Relaxed structures from a DFT study of these cases, among others:
- the reaction Al(NMe2)2* + F* + HNMe2(g) → Al(NMe2)3* + HF(g) at a top Al atom (originally bonded to 5 F) on α-AlF3(01-12) at its fivefold site
- the reaction Al(NMe2)3* → Al vacancy + Al(NMe2)3(g) at a top Al atom (originally bonded to 5 F) on α-AlF3(01-12) at its fivefold site
- the reaction Al* + 3 F* → Al vacancy + AlF3(g) at a top Al atom (originally bonded to 5 F) on α-AlF3(01-12) at its fivefold site
- the reaction Al* + 3 F* + 3 HNMe2(g) → Al vacancy + Al(NMe2)3(g) + 3 HF(g) at a top Al atom (originally bonded to 5 F) on α-AlF3(01-12) at its fivefold site
- the vacancy left by removing a top Al atom (originally bonded to 5 F) and 3 F on α-AlF3(01-12) at its fivefold site
- the etch reaction AlF3(s) + 3 HNMe2(g) → Al(NMe2)3(g) + 3 HF(g) of bulk AlF3 (R-3c)
- gaseous Al(NMe2)3
- the reaction Al(NMe2)2* + F* + Ga(NMe2)3(g) → Al(NMe2)3* + GaF(NMe2)2(g) at a top Al atom (originally bonded to 5 F) on α-AlF3(01-12) at its fivefold site

They can include metastable forms and reference structures, such as a clean host or a free molecule. Learned potentials proposed many of the starting structures, and made any amorphous part.

A slab (Al48C6F141H18N3), relaxed in r2SCAN+rVV10 with the first 56 atoms held:
216
Lattice="13.872 0 0 0.5614 13.8607 0 0 0 30" pbc="T T F"
F 6.68 0.451 6
F 13.616 0.451 6.001
F 3.353 3.916 6
F 10.285 3.914 6.001
F 6.958 7.379 6.001
F 13.898 7.383 6
F 3.633 10.847 6
F 10.57 10.849 6
F 1.965 0.369 7.363
F 8.901 0.369 7.363
F 3.991 1.794 7.396
F 10.927 1.794 7.397
F 5.574 3.834 7.363
F 12.509 3.834 7.362
F 0.663 5.26 7.395
F 7.6 5.259 7.396
F 2.246 7.3 7.363
F 9.181 7.299 7.362
F 4.272 8.725 7.396
F 11.207 8.725 7.395
F 5.854 10.765 7.363
F 12.791 10.765 7.363
F 0.944 12.19 7.396
F 7.88 12.19 7.396
Al 0.153 0.141 7.579
Al 7.089 0.141 7.579
Al 3.762 3.606 7.579
Al 10.697 3.606 7.58
Al 0.434 7.072 7.579
Al 7.37 7.071 7.579
Al 4.042 10.536 7.579
Al 10.978 10.537 7.579
Al 3.605 0.18 7.966
Al 10.541 0.18 7.967
Al 0.277 3.646 7.966
Al 7.214 3.645 7.967
Al 3.886 7.111 7.966
Al 10.822 7.111 7.965
Al 0.559 10.576 7.966
Al 7.494 10.576 7.966
F 6.93 1.913 8.076
F 13.866 1.913 8.076
F 2.002 3.298 8.083
F 8.938 3.297 8.086
F 3.603 5.378 8.076
F 10.539 5.378 8.075
F 5.611 6.763 8.085
F 12.546 6.763 8.082
F 7.211 8.843 8.075
F 14.147 8.843 8.077
F 2.283 10.227 8.084
F 9.219 10.228 8.083
F 3.883 12.308 8.076
F 10.819 12.308 8.077
F 5.891 13.693 8.084
F 12.827 13.693 8.084
F 0.823 6.804 9.416
F 7.755 6.802 9.41
F 4.422 10.263 9.418
F 11.363 10.258 9.422
F 1.102 13.735 9.417
F 4.102 3.366 9.455
F 11.064 3.36 9.46
F 8.009 13.754 9.465
F 3.314 0.61 9.615
F 10.231 0.592 9.614
F 6.899 4.032 9.621
F 13.855 4.095 9.606
F 3.569 7.517 9.619
F 10.488 7.588 9.595
F 7.174 10.973 9.617
F 14.106 11.006 9.614
F 9.05 4.06 10.831
F 11.247 5.522 10.791
F 12.402 0.588 10.864
F 0.684 2.027 10.898
F 2.113 4.07 10.941
F 5.738 7.527 10.86
F 12.68 7.559 10.856
F 7.879 8.93 10.907
F 0.953 8.958 10.872
F 2.405 11 10.868
F 9.347 10.962 10.88
F 4.564 12.406 10.862
F 11.507 12.394 10.876
F 5.478 0.595 10.956
F 7.622 1.987 11.014
F 4.267 5.477 10.971
Al 0.274 0.284 11.124
Al 0.554 7.217 11.115
Al 7.489 7.181 11.114
Al 4.161 10.677 11.126
Al 11.101 10.67 11.129
Al 7.23 0.248 11.235
Al 3.876 3.731 11.209
Al 3.754 0.277 11.338
Al 10.685 0.291 11.346
Al 0.387 3.761 11.326
Al 10.797 3.779 11.263
Al 4.025 7.219 11.35
Al 10.958 7.191 11.289
Al 0.693 10.686 11.339
Al 7.628 10.659 11.345
Al 7.384 3.733 11.367
F 3.475 2.025 11.625
F 10.427 2.025 11.627
F 5.608 3.374 11.573
F 12.557 3.418 11.6
F 7.098 5.503 11.591
F 14.036 5.53 11.622
F 2.265 6.907 11.621
F 9.211 6.891 11.598
F 3.763 8.986 11.598
F 10.728 8.964 11.632
F 5.872 10.333 11.624
F 12.815 10.351 11.628
F 7.372 12.392 11.609
F 14.323 12.441 11.62
F 2.55 13.805 11.589
F 9.518 13.751 11.606
F 10.54 4.356 12.846
F 13.824 0.749 12.863
F 7.166 7.616 12.867
F 14.105 7.696 12.853
F 10.765 11.12 12.892
F 3.825 11.152 12.86
F 7.02 0.522 13.011
F 3.495 4.132 12.968
F 11.378 6.973 13.049
F 4.688 13.836 13.046
F 0.718 3.528 13.121
F 7.888 3.584 13.102
F 4.438 7.031 13.07
F 1.069 10.401 13.073
F 8.043 10.418 13.085
F 11.633 13.767 13.053
F 5.753 4.417 13.768
F 11.435 2.07 14.25
F 2.139 0.648 14.276
F 9.346 7.457 14.346
F 2.401 7.686 14.347
F 4.291 2.179 14.363
F 4.565 9.142 14.436
F 5.997 11.088 14.363
F 12.924 11.074 14.413
F 1.266 12.536 14.398
Al 0.415 0.42 14.479
F 1.065 5.646 14.452
Al 7.566 7.346 14.503
Al 0.686 7.374 14.477
Al 4.247 10.867 14.505
Al 11.18 10.949 14.541
F 9.099 0.783 14.56
Al 4.222 3.954 14.615
F 11.447 9.156 14.608
F 8.2 12.513 14.597
F 7.712 5.614 14.692
Al 11.143 7.426 14.746
Al 3.868 0.441 14.834
Al 7.307 0.404 14.819
Al 10.932 0.562 14.813
F 6.853 2.132 14.753
Al 7.156 3.856 14.79
Al 0.807 3.834 14.86
Al 4.144 7.409 14.887
Al 0.836 10.809 14.89
Al 7.739 10.796 14.891
H 10.237 3.667 14.999
F 12.9 7.011 14.995
F 5.577 0.005 15.065
F 12.716 0.056 15.147
F 0.415 2.065 15.145
F 3.862 5.64 15.056
F 5.94 7.15 15.15
F 0.487 9 15.134
F 7.569 8.976 15.07
F 2.622 10.485 15.097
F 4.07 12.48 15.135
F 9.586 10.571 15.186
F 11.09 12.58 15.17
F 2.495 3.64 15.289
H 9.664 5.246 15.55
C 9.806 4.211 15.837
F 5.533 3.896 15.921
F 13.562 4.308 15.985
H 11.92 2.82 16.339
N 8.495 3.614 16.254
F 10.785 7.081 16.325
F 3.47 0.857 16.411
F 3.785 7.791 16.474
F 7.302 10.934 16.501
F 0.509 11.223 16.477
N 10.74 1.069 16.714
H 10.494 4.23 16.683
N 7.58 0.632 16.776
Al 9 1.874 17.049
H 6.069 2.145 17
H 9.099 12.598 17.003
C 11.794 2.064 17.098
H 7.78 5.459 17.084
H 12.747 1.547 17.22
C 8.007 4.442 17.412
H 5.57 0.536 17.486
C 6.404 1.235 17.484
H 10.863 12.977 17.511
C 8.422 13.25 17.546
H 12.557 13.443 17.56
H 7.499 12.698 17.693
C 11.534 13.807 17.679
H 7.109 4.01 17.846
H 11.547 2.523 18.06
H 8.775 4.502 18.182
H 6.673 1.456 18.52
H 8.846 13.489 18.526
H 10.848 0.301 18.704
F 9.085 2.179 18.689
